Relaxed structures: Sb2Te3 on BiOBr

In the stack, the two sheets are strained by up to about 3% to share a cell.

The stack (Bi30Br30O30Sb28Te42), relaxed in r2SCAN+rVV10:
160
Lattice="11.4885 0 0 0 19.5131 0 0 0 30.6775" pbc="T T F"
Br 1.916 0.001 6.975
Br 5.745 0 6.975
Br 9.573 0.001 6.975
Br 1.914 3.902 6.975
Br 5.745 3.901 6.975
Br 9.574 3.901 6.976
Br 1.914 7.805 6.975
Br 5.743 7.804 6.975
Br 9.574 7.804 6.975
Br 1.915 11.707 6.975
Br 5.743 11.707 6.974
Br 9.574 11.707 6.975
Br 1.916 15.612 6.975
Br 5.744 15.612 6.975
Br 9.573 15.612 6.975
Bi 0.001 1.951 8.583
Bi 3.83 1.952 8.583
Bi 7.658 1.952 8.582
Bi 0.001 5.853 8.583
Bi 3.83 5.853 8.583
Bi 7.658 5.854 8.583
Bi 0 9.756 8.583
Bi 3.83 9.755 8.583
Bi 7.658 9.755 8.584
Bi 0 13.659 8.58
Bi 3.83 13.659 8.58
Bi 7.658 13.658 8.58
Bi 0.001 17.563 8.581
Bi 3.83 17.564 8.581
Bi 7.658 17.563 8.581
O 0 0.002 9.838
O 3.834 0.002 9.839
O 7.66 0 9.84
O -0.001 3.903 9.839
O 3.83 3.903 9.838
O 7.66 3.901 9.839
O 0 7.804 9.84
O 3.826 7.804 9.839
O 7.658 7.803 9.839
O 0.001 11.708 9.836
O 3.827 11.707 9.838
O 7.655 11.705 9.835
O 0.002 15.612 9.833
O 3.832 15.612 9.836
O 7.657 15.61 9.834
O 1.917 1.953 9.86
O 5.746 1.951 9.862
O 9.574 1.952 9.862
O 1.915 5.854 9.864
O 5.744 5.852 9.861
O 9.574 5.852 9.863
O 1.915 9.756 9.865
O 5.742 9.755 9.861
O 9.573 9.755 9.86
O 1.917 13.66 9.86
O 5.742 13.659 9.861
O 9.572 13.659 9.855
O 1.918 17.564 9.857
O 5.745 17.562 9.863
O 9.573 17.563 9.858
Bi 1.916 0.002 11.117
Bi 5.743 0.002 11.119
Bi 9.572 0.002 11.114
Bi 1.916 3.902 11.12
Bi 5.743 3.902 11.121
Bi 9.573 3.902 11.117
Bi 1.917 7.803 11.12
Bi 5.744 7.804 11.121
Bi 9.574 7.803 11.117
Bi 1.918 11.706 11.115
Bi 5.743 11.707 11.117
Bi 9.574 11.706 11.112
Bi 1.917 15.611 11.112
Bi 5.743 15.612 11.114
Bi 9.573 15.612 11.11
Br 0.018 1.95 12.718
Br 7.665 1.945 12.739
Br 3.838 1.962 12.728
Br -0.001 5.857 12.739
Br 3.83 5.853 12.737
Br 7.649 5.851 12.731
Br 7.644 9.745 12.704
Br 3.823 9.753 12.738
Br 11.473 9.769 12.719
Br 7.658 13.638 12.702
Br 3.826 13.663 12.736
Br 11.479 13.675 12.69
Br 7.671 17.545 12.722
Br 0.014 17.565 12.689
Br 3.835 17.576 12.727
Te 2.745 0.613 16.305
Te 10.125 2.015 16.317
Te 6.034 3.418 16.294
Te 1.933 4.796 16.299
Te 9.324 6.203 16.309
Te 5.225 7.598 16.294
Te 1.127 8.975 16.314
Te 8.515 10.393 16.324
Te 4.406 11.775 16.305
Te 0.301 13.154 16.34
Te 7.681 14.58 16.33
Te 3.573 15.947 16.312
Te 10.947 17.341 16.34
Te 6.849 18.756 16.313
Sb 0.31 0.171 18.008
Sb 7.692 1.564 17.996
Sb 3.59 2.961 17.991
Sb 10.977 4.352 17.999
Sb 6.871 5.745 17.989
Sb 2.768 7.141 17.994
Sb 10.157 8.529 18.005
Sb 6.047 9.925 17.995
Sb 1.95 11.318 18.009
Sb 9.335 12.708 18.016
Sb 5.227 14.106 18.002
Sb 1.133 15.5 18.017
Sb 8.511 16.892 18.013
Sb 4.41 18.29 17.998
Te 5.229 1.097 19.989
Te 1.131 2.494 19.985
Te 8.516 3.89 19.988
Te 4.416 5.274 19.985
Te 0.314 6.673 19.981
Te 7.698 8.068 19.984
Te 3.597 9.455 19.984
Te 10.98 10.856 19.983
Te 6.874 12.249 19.989
Te 2.772 13.64 19.986
Te 10.156 15.042 19.991
Te 6.048 16.43 19.992
Te 1.949 17.826 19.986
Te 9.333 19.226 19.993
Sb 2.776 0.637 21.971
Sb 10.158 2.027 21.97
Sb 6.057 3.424 21.969
Sb 1.954 4.814 21.972
Sb 9.337 6.207 21.97
Sb 5.237 7.605 21.969
Sb 1.133 8.997 21.975
Sb 8.517 10.393 21.971
Sb 4.418 11.788 21.972
Sb 0.313 13.182 21.976
Sb 7.699 14.577 21.97
Sb 3.599 15.971 21.972
Sb 10.981 17.363 21.972
Sb 6.879 18.758 21.969
Te 0.326 0.182 23.658
Te 7.713 1.575 23.658
Te 3.607 2.968 23.658
Te 10.996 4.366 23.657
Te 6.893 5.756 23.658
Te 2.789 7.15 23.657
Te 10.176 8.546 23.657
Te 6.072 9.937 23.657
Te 1.968 11.331 23.657
Te 9.353 12.726 23.657
Te 5.247 14.118 23.657
Te 1.145 15.512 23.658
Te 8.532 16.906 23.658
Te 4.426 18.298 23.658
